Relaxed structures: Fm-3m Ag(110) on Ia-3 Pr2O3(110)

8 cells of Ag(110) on 1 of Pr2O3(110), with [1-12] along [1-1-1]; the film is strained by −2.9% and −2.9% in the plane and +3.4% along its normal. The learned potential PET-MAD placed the film on the substrate, for up to three pairs of terminations. DFT then relaxed up to 6 Å on each side of the interface, with the rest of the substrate held and the rest of the film rigid, and the same atoms of each slab alone.

The interface (Ag64O60Pr40), relaxed in r2SCAN+rVV10:
164
Lattice="9.7133 0 0 -3.2378 9.1578 0 0 0 44.8" pbc="T T F"
O 0.867 4.52 7.025
Pr 4.693 0.283 7.069
O 4.085 2.521 7.086
O 7.062 6.357 7.215
Pr 1.647 2.365 7.302
Pr 4.906 6.928 7.286
O 2.628 7.421 7.287
Pr -1.375 4.418 7.47
O 2.555 0.045 7.63
O -0.674 2.063 7.55
Pr 1.79 5.714 8.818
O 4.281 5.608 9.018
O 5.583 8.238 9
O 5.569 0.909 9.081
Pr -1.758 7.761 9.121
Pr 4.701 3.24 9.215
O 2.217 3.319 9.343
O 7.061 3.578 9.317
O -0.553 5.709 9.305
Pr 7.961 1.298 9.437
O -0.776 9.086 10.919
O 2.2 6.82 10.981
Pr 4.681 6.99 11.008
Pr 4.858 0.016 11.232
O -0.521 2.432 11.152
Pr -1.594 4.591 11.22
O 7.032 6.737 11.271
Pr 1.812 2.179 11.435
O 4.275 2.362 11.434
O 7.283 0.047 11.52
Pr -1.425 7.876 12.996
O 7.006 3.417 13.068
O 4.284 5.888 13.084
Pr 8.288 1.419 13.234
O -0.531 5.571 13.166
Pr 1.813 5.998 13.234
O 2.192 3.646 13.302
O 0.886 0.876 13.4
O 0.886 8.291 13.384
Pr 4.663 3.571 13.472
O 4.124 9.149 14.902
Pr 7.9 4.716 14.979
O -2.462 7.107 14.999
O 4.013 1.982 15.119
Pr 1.619 2.289 15.217
Pr 4.857 6.868 15.217
O -0.775 2.597 15.315
O 2.462 6.63 15.434
O 5.59 4.588 15.532
Pr 1.813 9.021 15.455
Pr 8.288 1.008 16.962
O 2.352 3.703 17.034
O -0.886 5.446 17.05
O 1.046 0.933 17.132
Pr 4.663 3.16 17.2
Pr -1.813 7.739 17.2
O 5.43 7.848 17.349
O 0.531 8.165 17.267
O 5.945 1.162 17.365
Pr 1.425 5.861 17.437
Pr 1.425 2.427 18.945
O 5.7 4.51 18.867
O 8.667 2.242 18.965
O 2.707 7.003 19.084
Pr 4.857 0 19.182
Pr -1.619 4.579 19.182
O 3.769 2.155 19.28
Pr 5.051 6.731 19.42
O -2.192 6.916 19.4
O 0.775 4.648 19.498
Pr 5.067 3.3 20.93
O 1.051 1.296 21.009
O 0.526 7.992 21.006
O 5.954 0.983 21.103
Pr 8.29 1.418 21.161
Pr 1.823 5.998 21.166
O 5.428 8.221 21.241
O 7.378 3.736 21.338
O 4.124 5.445 21.333
Pr -1.83 8.146 21.388
Pr 4.684 0.112 22.926
O 4.027 2.508 22.917
O 0.914 4.584 22.881
Pr 1.629 2.302 23.15
O 7.257 6.598 23.093
Pr 4.835 6.835 23.232
O 2.46 7.159 23.245
O 8.953 2.058 23.36
O 2.36 0.017 23.494
Pr -1.433 4.462 23.459
O 5.675 0.879 24.936
Pr 1.809 5.557 24.878
O 5.647 8.316 24.909
O 4.218 5.4 24.982
Pr -1.807 7.803 25.04
Pr 4.648 3.119 25.09
O 7.004 3.486 25.119
Pr 7.879 1.231 25.228
O 2.218 3.261 25.2
O -0.503 5.919 25.182
Ag 4.025 5.62 27.326
Ag 5.551 7.93 27.337
Ag 5.485 0.972 27.393
Ag 2.279 3.282 27.43
Ag 7.14 3.411 27.421
Ag -0.849 5.577 27.398
Ag 0.698 1.035 27.481
Ag 0.731 7.871 27.462
Ag 7.95 1.058 28.787
Ag 4.734 3.313 28.818
Ag 1.58 5.59 28.821
Ag 6.38 5.656 28.847
Ag -1.722 7.894 28.792
Ag 3.168 7.873 28.816
Ag 3.126 1.011 28.855
Ag -0.128 3.319 28.868
Ag 5.571 1.019 30.347
Ag -0.898 5.616 30.333
Ag 3.97 5.599 30.348
Ag 5.561 7.924 30.342
Ag 0.702 1.034 30.402
Ag 2.324 3.313 30.353
Ag 7.162 3.336 30.35
Ag 0.719 7.888 30.386
Ag 3.144 1.029 31.842
Ag 7.984 1.039 31.834
Ag 1.528 5.603 31.842
Ag -1.719 7.896 31.83
Ag 3.148 7.895 31.837
Ag -0.109 3.329 31.851
Ag 4.755 3.316 31.85
Ag 6.381 5.619 31.85
Ag 0.711 1.032 33.316
Ag 5.567 1.032 33.316
Ag 2.329 3.322 33.316
Ag 7.186 3.322 33.316
Ag -0.908 5.611 33.316
Ag 3.948 5.611 33.316
Ag 0.711 7.901 33.316
Ag 5.567 7.901 33.316
Ag 3.139 1.036 34.797
Ag 7.996 1.036 34.797
Ag -0.098 3.325 34.797
Ag 4.758 3.325 34.797
Ag 1.521 5.615 34.797
Ag 6.377 5.615 34.797
Ag -1.717 7.904 34.797
Ag 3.139 7.904 34.797
Ag 0.708 1.033 36.324
Ag 5.564 1.033 36.324
Ag 2.326 3.323 36.324
Ag 7.183 3.323 36.324
Ag -0.911 5.612 36.324
Ag 3.945 5.612 36.324
Ag 0.707 7.902 36.324
Ag 5.564 7.902 36.324
Ag 3.135 1.034 37.733
Ag 7.991 1.034 37.733
Ag -0.103 3.323 37.733
Ag 4.753 3.323 37.733
Ag 1.516 5.613 37.733
Ag 6.372 5.613 37.733
Ag -1.722 7.902 37.733
Ag 3.134 7.902 37.733

The strained slab of Fm-3m Ag(110) alone (Ag64), relaxed in r2SCAN+rVV10:
64
Lattice="9.7133 0 0 -3.2378 9.1578 0 0 0 24" pbc="T T F"
Ag 0.711 1.039 6.832
Ag 5.571 1.037 6.834
Ag 2.33 3.329 6.832
Ag 7.19 3.328 6.835
Ag -0.902 5.614 6.836
Ag 3.951 5.616 6.834
Ag 0.715 7.904 6.834
Ag 5.569 7.907 6.834
Ag 3.141 1.037 8.243
Ag 8 1.036 8.247
Ag -0.095 3.325 8.249
Ag 4.761 3.326 8.245
Ag 1.526 5.615 8.248
Ag 6.381 5.616 8.245
Ag -1.714 7.905 8.241
Ag 3.143 7.904 8.246
Ag 0.717 1.034 9.775
Ag 5.572 1.035 9.774
Ag 2.335 3.324 9.776
Ag 7.19 3.326 9.776
Ag -0.904 5.616 9.775
Ag 3.955 5.614 9.777
Ag 0.715 7.905 9.773
Ag 5.573 7.904 9.775
Ag 3.144 1.033 11.255
Ag 8 1.034 11.255
Ag -0.095 3.323 11.254
Ag 4.763 3.322 11.256
Ag 1.524 5.613 11.255
Ag 6.382 5.613 11.255
Ag -1.713 7.902 11.255
Ag 3.143 7.902 11.255
Ag 0.715 1.032 12.751
Ag 5.571 1.032 12.751
Ag 2.334 3.322 12.751
Ag 7.19 3.322 12.751
Ag -0.904 5.611 12.751
Ag 3.953 5.611 12.751
Ag 0.715 7.901 12.751
Ag 5.571 7.901 12.751
Ag 3.144 1.036 14.232
Ag 8 1.036 14.232
Ag -0.094 3.325 14.232
Ag 4.762 3.325 14.232
Ag 1.525 5.615 14.232
Ag 6.381 5.615 14.232
Ag -1.713 7.904 14.232
Ag 3.144 7.904 14.232
Ag 0.712 1.033 15.759
Ag 5.568 1.033 15.759
Ag 2.33 3.323 15.759
Ag 7.187 3.323 15.759
Ag -0.907 5.612 15.759
Ag 3.949 5.612 15.759
Ag 0.712 7.902 15.759
Ag 5.568 7.902 15.759
Ag 3.139 1.034 17.168
Ag 7.995 1.034 17.168
Ag -0.099 3.323 17.168
Ag 4.757 3.323 17.168
Ag 1.52 5.613 17.168
Ag 6.376 5.613 17.168
Ag -1.718 7.902 17.168
Ag 3.139 7.902 17.168

The interface (Ag64O60Pr40), relaxed in r2SCAN+rVV10:
164
Lattice="9.7133 0 0 -3.2378 9.1578 0 0 0 44.8" pbc="T T F"
Pr 1.831 5.555 7.028
O 5.508 0.887 7.105
O 5.801 8.458 7.129
O 4.161 5.484 7.204
Pr 4.645 3.156 7.263
O -0.451 5.91 7.324
Pr -1.797 7.779 7.253
Pr 7.79 1.261 7.448
O 2.131 3.393 7.429
O 6.869 3.48 7.535
O -0.818 9.1 8.801
O 2.193 6.778 8.947
Pr 4.704 6.978 8.856
O -0.578 2.375 9.096
Pr -1.568 4.563 9.091
O 7.086 6.776 9.179
Pr 1.596 9.155 9.159
O 7.221 0.102 9.433
Pr 1.749 2.193 9.413
O 4.24 2.357 9.408
O 7.031 3.436 11.026
O 4.31 5.918 11.018
Pr -1.449 7.882 10.988
O -0.545 5.603 11.129
Pr 8.248 1.405 11.186
Pr 1.805 5.985 11.199
O 0.868 0.888 11.345
O 2.204 3.648 11.277
O 0.865 8.288 11.336
Pr 4.689 3.571 11.407
O 4.124 9.149 12.889
Pr 7.9 4.716 12.967
O -2.462 7.107 12.987
O 4.013 1.982 13.107
Pr 1.619 2.289 13.205
Pr 4.857 6.868 13.205
O -0.775 2.597 13.303
O 2.462 6.63 13.422
Pr 1.813 9.021 13.442
O 5.59 4.588 13.52
Pr 8.288 1.008 14.95
O 2.352 3.703 15.022
O -0.886 5.446 15.038
O 1.046 0.933 15.12
Pr 4.663 3.16 15.187
Pr -1.813 7.739 15.187
O 5.43 7.848 15.337
O 0.531 8.165 15.255
O 5.945 1.162 15.353
Pr 1.425 5.861 15.425
Pr 1.425 2.427 16.932
O 5.7 4.51 16.855
O 8.667 2.242 16.953
O 2.707 7.003 17.072
Pr 4.857 0 17.17
Pr -1.619 4.579 17.17
O 3.769 2.155 17.268
Pr 5.051 6.731 17.408
O -2.192 6.916 17.387
O 0.775 4.648 17.485
Pr 5.051 3.297 18.915
O 1.046 1.309 19.003
O 0.531 7.996 18.987
O 5.945 0.993 19.085
Pr 8.288 1.419 19.153
Pr 1.813 5.998 19.153
O 5.43 8.225 19.22
O 7.361 3.712 19.302
O 4.124 5.455 19.319
Pr -1.813 8.15 19.39
O 0.871 4.579 20.82
Pr 4.65 0.145 20.902
O 4.014 2.536 20.919
Pr 1.617 2.289 21.128
O 7.258 6.565 21.062
Pr 4.864 6.874 21.137
O 2.466 7.193 21.232
O 8.933 2.042 21.36
Pr -1.419 4.44 21.363
O 2.341 0.008 21.479
Pr 1.833 5.624 22.904
O 5.562 0.877 22.985
O 4.271 5.526 23.031
O 5.573 8.25 23.006
Pr 4.681 3.193 23.134
O 2.201 3.29 23.246
O 7.048 3.595 23.241
Pr -1.826 7.742 23.216
O -0.526 5.728 23.312
Pr 7.907 1.266 23.416
O 2.408 0.032 24.808
O 2.204 6.892 24.836
O -0.478 2.439 24.941
Pr 4.643 7.014 24.855
Pr 4.844 0.01 25.048
Pr -1.541 4.582 25.012
O 6.915 6.516 25.076
Pr 1.83 2.187 25.218
O 4.227 2.359 25.241
O 7.195 0.032 25.302
Ag 2.255 6.611 27.221
Ag 8.807 2.091 27.292
Ag -0.909 8.906 27.337
Ag 5.535 4.396 27.4
Ag 7.107 6.712 27.354
Ag 4.041 2.095 27.499
Ag 0.705 4.375 27.481
Ag 3.943 8.998 27.489
Ag 1.535 2.067 28.79
Ag 3.113 4.396 28.815
Ag 7.967 4.389 28.761
Ag -0.136 6.662 28.793
Ag 4.691 6.675 28.781
Ag 1.509 8.918 28.808
Ag 6.378 8.97 28.831
Ag 6.416 2.11 28.883
Ag 8.818 2.093 30.323
Ag 2.297 6.667 30.32
Ag 7.158 6.67 30.313
Ag -0.914 8.952 30.33
Ag 3.945 2.089 30.355
Ag 0.688 4.38 30.383
Ag 5.542 4.389 30.354
Ag 3.94 8.952 30.353
Ag 1.513 2.084 31.821
Ag 6.374 2.091 31.839
Ag 3.121 4.382 31.82
Ag 7.974 4.382 31.808
Ag -0.124 6.672 31.819
Ag 4.737 6.669 31.824
Ag 1.507 8.954 31.834
Ag 6.367 8.957 31.834
Ag 3.934 2.089 33.297
Ag 8.791 2.089 33.297
Ag 0.697 4.379 33.297
Ag 5.553 4.379 33.297
Ag 2.316 6.668 33.297
Ag 7.172 6.668 33.297
Ag -0.922 8.958 33.297
Ag 3.934 8.958 33.297
Ag 1.507 2.093 34.777
Ag 6.363 2.093 34.777
Ag 3.126 4.383 34.777
Ag 7.982 4.383 34.777
Ag -0.112 6.672 34.777
Ag 4.744 6.672 34.777
Ag 1.507 8.961 34.777
Ag 6.363 8.961 34.777
Ag 3.931 2.09 36.304
Ag 8.788 2.09 36.304
Ag 0.694 4.38 36.304
Ag 5.55 4.38 36.304
Ag 2.312 6.669 36.304
Ag 7.169 6.669 36.304
Ag -0.925 8.959 36.304
Ag 3.931 8.959 36.304
Ag 1.502 2.091 37.713
Ag 6.358 2.091 37.713
Ag 3.12 4.38 37.713
Ag 7.977 4.38 37.713
Ag -0.117 6.67 37.713
Ag 4.739 6.67 37.713
Ag 1.502 8.96 37.713
Ag 6.358 8.96 37.713
